Relaxed structures: C2/m Y2Si2O7(110) on R-3m RbHoS2(0001)

3 cells of Y2Si2O7(110) on 6 of RbHoS2(0001), with [1-1-2] along [1-210]; the film is strained by +3.5% and +2.4% in the plane and −2.5% along its normal. The learned potential PET-MAD placed the film on the substrate, for up to three pairs of terminations. DFT then relaxed up to 6 Å on each side of the interface, with the rest of the substrate held and the rest of the film rigid, and the same atoms of each slab alone.

The interface (18 Ho, 84 O, 18 Rb, 36 S, 24 Si and 24 Y atoms), relaxed in r2SCAN+rVV10:
204
Lattice="-8.0449 0 0 -2.0112 -10.4507 0 0 0 60.48" pbc="T T F"
Rb -8.069 -6.981 7.784
Rb -2.035 -3.498 7.784
Rb -4.047 -0.014 7.784
S -6.043 -8.131 9.84
S -8.054 -4.648 9.84
S -2.02 -1.164 9.84
S -2.011 -8.125 9.863
S -4.022 -4.642 9.863
S -6.033 -1.158 9.863
Ho -8.067 -9.3 11.348
Ho -4.012 -9.284 11.309
Ho -6.024 -5.801 11.309
Ho -2.034 -5.817 11.348
Ho -8.035 -2.317 11.309
Ho -4.045 -2.333 11.348
S -6.023 -10.442 12.823
S -8.034 -6.958 12.823
S -4.039 -6.974 12.822
S -6.05 -3.49 12.822
S -2.001 -3.474 12.823
S -0.016 -0.006 12.822
Rb -6.034 -8.128 15.136
Rb -2.011 -8.128 15.136
Rb -8.045 -4.645 15.136
Rb -4.022 -4.645 15.136
Rb -6.034 -1.161 15.136
Rb -2.011 -1.161 15.136
S -8.045 -9.29 17.474
S -4.022 -9.29 17.474
S -6.034 -5.806 17.474
S -2.011 -5.806 17.474
S -8.045 -2.322 17.474
S -4.022 -2.322 17.474
Ho -8.045 -6.967 18.938
Ho -4.022 -6.967 18.938
Ho -6.034 -3.484 18.938
Ho -2.011 -3.484 18.938
Ho -4.022 0 18.938
Ho 0 0 18.938
S -6.034 -8.128 20.403
S -2.011 -8.128 20.403
S -8.045 -4.645 20.403
S -4.022 -4.645 20.403
S -6.034 -1.161 20.403
S -2.011 -1.161 20.403
Rb -8.045 -9.29 22.741
Rb -4.022 -9.29 22.741
Rb -6.034 -5.806 22.741
Rb -2.011 -5.806 22.741
Rb -8.045 -2.322 22.741
Rb -4.022 -2.322 22.741
S -2.011 -10.444 25.083
S -8.056 -6.959 25.083
S -4.006 -6.951 25.08
S -6.032 -3.488 25.098
S -2.027 -3.495 25.1
S -4.037 -0.012 25.084
Ho -6.018 -8.111 26.515
Ho -1.995 -1.158 26.536
Ho -2.017 -8.123 26.557
Ho -4.048 -4.659 26.583
Ho -8.036 -4.63 26.578
Ho -6.075 -1.183 26.568
S -8.036 -9.303 27.99
S -4.006 -9.264 27.995
S -6.035 -5.821 28.022
S -8.076 -2.325 28.039
S -4.043 -2.302 28.024
S -2.013 -5.809 28.055
Rb -5.937 -10.351 29.969
Rb -8.007 -7.069 30.058
Rb -2.175 -3.454 30.108
O -6.94 -9.275 32.732
O -3.529 -5.754 32.756
O -8.333 -2.312 32.768
O -2.901 -9.992 33.001
O -7.575 -6.535 32.973
O -4.141 -2.996 32.972
Y -3.58 -7.898 33.196
Y -8.259 -4.427 33.273
Y -4.976 -0.973 33.265
Si -7.054 -7.924 33.64
Si -3.676 -4.403 33.64
Si -0.392 -0.944 33.64
O -5.511 -7.765 34.279
O -2.146 -4.266 34.323
O -6.893 -0.813 34.308
O -8.071 -8.23 34.918
O -4.733 -4.699 34.892
O -1.406 -1.248 34.921
O -2.737 -7.686 35.178
O -7.426 -4.202 35.217
O -4.107 -0.718 35.21
Si -9.319 -7.833 35.917
Si -5.951 -4.346 35.933
Si -2.632 -0.863 35.933
Y -4.878 -7.651 36.427
Y -6.234 -0.667 36.445
Y -1.535 -4.151 36.451
O -4.315 -9.897 36.682
O -8.991 -6.418 36.671
O -5.64 -2.929 36.684
O -9.314 -9.139 36.922
O -5.937 -5.659 36.923
O -2.61 -2.169 36.935
O -6.454 -8.217 38.01
O -3.102 -4.733 38.01
O -7.795 -1.25 38.01
O -3.368 -7.472 38.058
O -8.061 -3.988 38.058
O -4.709 -0.505 38.058
Y -2.84 -9.696 38.393
Y -7.533 -6.212 38.393
Y -4.181 -2.729 38.393
Si -6.371 -9.6 38.899
Si -3.019 -6.117 38.899
Si -7.712 -2.633 38.899
O -4.89 -9.718 39.595
O -1.538 -6.234 39.595
O -6.231 -2.751 39.595
O -7.547 -9.507 40.036
O -4.195 -6.023 40.036
O -0.843 -2.539 40.036
O -2.161 -9.289 40.474
O -6.854 -5.806 40.474
O -3.502 -2.322 40.474
Si -8.726 -9.405 41.171
Si -5.373 -5.921 41.171
Si -2.021 -2.438 41.171
Y -4.212 -9.308 41.675
Y -8.905 -5.824 41.675
Y -5.552 -2.341 41.675
O -8.376 -8.047 42.009
O -5.024 -4.563 42.009
O -1.671 -1.08 42.009
O -5.289 -7.302 42.064
O -1.937 -3.819 42.064
O -6.63 -0.335 42.064
O -5.781 -9.848 43.259
O -2.696 -9.103 43.308
O -2.429 -6.365 43.259
O -7.388 -5.62 43.308
O -7.122 -2.881 43.259
O -4.036 -2.136 43.308
Y -6.86 -7.843 43.643
Y -3.508 -4.36 43.643
Y -8.201 -0.876 43.643
Si -2.346 -7.748 44.149
Si -7.039 -4.264 44.149
Si -3.687 -0.781 44.149
O -8.91 -7.865 44.845
O -5.558 -4.382 44.845
O -2.206 -0.898 44.845
O -3.522 -7.654 45.286
O -8.215 -4.171 45.286
O -4.863 -0.687 45.286
O -6.181 -7.437 45.723
O -2.829 -3.953 45.723
O -7.522 -0.47 45.723
Si -4.701 -7.553 46.421
Si -1.348 -4.069 46.421
Si -6.041 -0.586 46.421
Y -8.232 -7.455 46.924
Y -4.88 -3.972 46.924
Y -1.528 -0.488 46.924
O -7.703 -9.678 47.258
O -4.616 -8.934 47.313
O -4.351 -6.194 47.258
O -1.264 -5.45 47.313
O -0.999 -2.711 47.258
O -5.957 -1.967 47.313
O -1.767 -8.013 48.406
O -6.46 -4.529 48.406
O -3.108 -1.045 48.406
O -6.773 -7.253 48.641
O -3.421 -3.769 48.641
O -0.069 -0.286 48.641
Y -6.185 -9.507 48.882
Y -2.833 -6.023 48.882
Y -7.526 -2.54 48.882
Si -9.791 -9.325 49.398
Si -6.439 -5.841 49.398
Si -3.087 -2.358 49.398
O -8.307 -9.485 50.101
O -4.955 -6.001 50.101
O -1.603 -2.518 50.101
O -2.945 -8.962 50.454
O -7.638 -5.478 50.454
O -4.286 -1.995 50.454
O -5.531 -9.392 51.021
O -2.179 -5.908 51.021
O -6.872 -2.425 51.021
Si -3.996 -9.267 51.712
Si -8.689 -5.783 51.712
Si -5.337 -2.299 51.712
Y -7.469 -9.262 52.055
Y -4.117 -5.779 52.055
Y -0.765 -2.295 52.055
O -8.206 -7.193 52.361
O -4.854 -3.709 52.361
O -1.502 -0.226 52.361
O -4.128 -7.904 52.597
O -8.821 -4.421 52.597
O -5.469 -0.937 52.597

The strained slab of C2/m Y2Si2O7(110) alone (84 O, 24 Si and 24 Y atoms), relaxed in r2SCAN+rVV10:
132
Lattice="-8.0449 0 0 -2.0112 -10.4507 0 0 0 33.6" pbc="T T F"
O -6.921 -9.268 6.882
O -3.599 -5.785 6.88
O -8.264 -2.299 6.881
O -2.865 -9.986 7.107
O -7.554 -6.505 7.107
O -4.204 -3.019 7.108
Y -3.603 -7.913 7.395
Y -8.277 -4.429 7.394
Y -4.938 -0.946 7.396
Si -7.062 -7.906 7.764
Si -3.712 -4.422 7.761
Si -0.358 -0.937 7.762
O -5.529 -7.764 8.445
O -2.171 -4.287 8.432
O -6.868 -0.794 8.441
O -8.104 -8.213 9.025
O -4.747 -4.723 9.03
O -1.399 -1.245 9.024
O -2.752 -7.688 9.346
O -7.442 -4.204 9.349
O -4.092 -0.721 9.347
Si -9.319 -7.839 10.061
Si -5.964 -4.354 10.065
Si -2.614 -0.872 10.061
Y -4.885 -7.651 10.581
Y -1.532 -4.168 10.577
Y -6.226 -0.683 10.58
O -4.298 -9.909 10.814
O -8.991 -6.425 10.813
O -5.64 -2.939 10.817
O -9.303 -9.148 11.058
O -5.949 -5.664 11.06
O -2.598 -2.183 11.057
O -6.45 -8.227 12.148
O -3.098 -4.743 12.148
O -7.79 -1.26 12.148
O -3.364 -7.482 12.196
O -8.057 -3.998 12.196
O -4.705 -0.515 12.196
Y -2.836 -9.706 12.532
Y -7.529 -6.222 12.532
Y -4.177 -2.739 12.532
Si -6.366 -9.61 13.037
Si -3.014 -6.127 13.037
Si -7.707 -2.643 13.037
O -4.885 -9.728 13.733
O -1.533 -6.244 13.733
O -6.226 -2.761 13.733
O -7.543 -9.517 14.175
O -4.191 -6.033 14.175
O -0.839 -2.55 14.175
O -2.157 -9.299 14.612
O -6.85 -5.816 14.612
O -3.497 -2.332 14.612
Si -8.721 -9.415 15.31
Si -5.369 -5.932 15.31
Si -2.017 -2.448 15.31
Y -4.207 -9.318 15.813
Y -8.9 -5.834 15.813
Y -5.548 -2.351 15.813
O -8.371 -8.057 16.147
O -5.019 -4.573 16.147
O -1.667 -1.09 16.147
O -5.285 -7.313 16.202
O -1.933 -3.829 16.202
O -6.625 -0.345 16.202
O -5.777 -9.858 17.397
O -2.691 -9.113 17.446
O -2.425 -6.375 17.397
O -7.384 -5.63 17.446
O -7.118 -2.891 17.397
O -4.032 -2.146 17.446
Y -6.856 -7.854 17.781
Y -3.504 -4.37 17.781
Y -8.197 -0.887 17.781
Si -2.341 -7.758 18.287
Si -7.034 -4.274 18.287
Si -3.682 -0.791 18.287
O -8.905 -7.876 18.983
O -5.553 -4.392 18.983
O -2.201 -0.909 18.983
O -3.518 -7.665 19.424
O -8.21 -4.181 19.424
O -4.859 -0.697 19.424
O -6.177 -7.447 19.861
O -2.825 -3.964 19.861
O -7.518 -0.48 19.861
Si -4.696 -7.563 20.559
Si -1.344 -4.079 20.559
Si -6.037 -0.596 20.559
Y -8.227 -7.466 21.063
Y -4.875 -3.982 21.063
Y -1.523 -0.498 21.063
O -7.698 -9.688 21.396
O -4.346 -6.205 21.396
O -0.994 -2.721 21.396
O -4.612 -8.944 21.452
O -1.26 -5.46 21.452
O -5.953 -1.977 21.452
O -1.763 -8.023 22.544
O -6.456 -4.539 22.544
O -3.104 -1.056 22.544
O -6.768 -7.263 22.779
O -3.416 -3.779 22.779
O -0.064 -0.296 22.779
Y -6.181 -9.517 23.02
Y -2.829 -6.034 23.02
Y -7.522 -2.55 23.02
Si -9.786 -9.335 23.537
Si -6.434 -5.852 23.537
Si -3.082 -2.368 23.537
O -8.303 -9.495 24.239
O -4.951 -6.011 24.239
O -1.599 -2.528 24.239
O -2.941 -8.972 24.592
O -7.633 -5.488 24.592
O -4.281 -2.005 24.592
O -5.527 -9.402 25.159
O -2.175 -5.918 25.159
O -6.867 -2.435 25.159
Si -3.992 -9.277 25.85
Si -8.685 -5.793 25.85
Si -5.333 -2.31 25.85
Y -7.465 -9.272 26.193
Y -4.113 -5.789 26.193
Y -0.761 -2.305 26.193
O -8.201 -7.203 26.499
O -4.849 -3.719 26.499
O -1.497 -0.236 26.499
O -4.123 -7.915 26.735
O -8.816 -4.431 26.735
O -5.464 -0.947 26.735
